Relaxed point defects in Hf4In2CN (P-3m1)

Each is one defect in a periodic cell, named by the atoms that it adds and removes. Nearby atoms may have rearranged, and its site needn't be the most stable one. Unless it was free, the lattice is the bulk crystal's, which may come from another functional.

One N vacancy (C9Hf36In18N8), relaxed in r2SCAN:
71
Lattice="-9.8433 0 0 4.9217 -8.5246 0 0 0 14.7199" pbc="T T T"
C -3.28 -5.682 0
C 3.28 -5.682 0
C -4.922 -2.842 0.007
C -1.641 -2.843 0
C 1.641 -2.843 0
C -6.561 0 0
C -3.282 0 0
C 0 0 0
Hf -4.922 -6.629 1.227
Hf -1.638 -6.629 1.222
Hf 1.638 -6.629 1.222
Hf -6.564 -3.79 1.23
Hf -3.279 -3.79 1.23
Hf 0 -3.791 1.222
Hf -8.201 -0.948 1.227
Hf -4.922 -0.945 1.23
Hf -1.642 -0.948 1.227
In -3.285 -7.58 3.698
In 0 -7.575 3.713
In 3.285 -7.58 3.698
In -4.922 -4.745 3.709
In -1.638 -4.737 3.713
In 1.638 -4.737 3.713
In -6.57 -1.89 3.709
In -3.273 -1.89 3.709
In 0 -1.89 3.698
Hf -4.922 -6.602 6.164
Hf -1.661 -6.642 6.161
Hf 1.661 -6.642 6.161
Hf -6.554 -3.784 6.151
Hf -3.289 -3.784 6.151
Hf 0 -3.765 6.161
Hf -8.178 -0.961 6.164
Hf -4.922 -0.956 6.151
Hf -1.665 -0.961 6.164
N 0 -5.683 7.342
N -3.261 -5.648 7.36
N 3.261 -5.648 7.36
N -1.661 -2.876 7.36
N 1.661 -2.876 7.36
N -4.922 -2.842 7.378
N -6.522 0 7.36
N -3.321 0 7.36
Hf -3.256 -7.563 8.556
Hf 0 -7.568 8.569
Hf 3.256 -7.563 8.556
Hf -4.922 -4.76 8.559
Hf -1.633 -4.74 8.569
Hf 1.633 -4.74 8.569
Hf -6.583 -1.882 8.559
Hf -3.26 -1.882 8.559
Hf 0 -1.923 8.556
In -4.922 -6.635 11.022
In -1.648 -6.635 11.011
In 1.648 -6.635 11.011
In -6.56 -3.787 11.007
In -3.283 -3.787 11.007
In 0 -3.78 11.011
In -8.207 -0.945 11.022
In -4.922 -0.95 11.007
In -1.637 -0.945 11.022
Hf -3.28 -7.577 13.493
Hf 0 -7.58 13.49
Hf 3.28 -7.577 13.493
Hf -4.922 -4.733 13.498
Hf -1.643 -4.735 13.49
Hf 1.643 -4.735 13.49
Hf -6.56 -1.896 13.498
Hf -3.283 -1.896 13.498
Hf 0 -1.896 13.493
C 0 -5.683 14.713
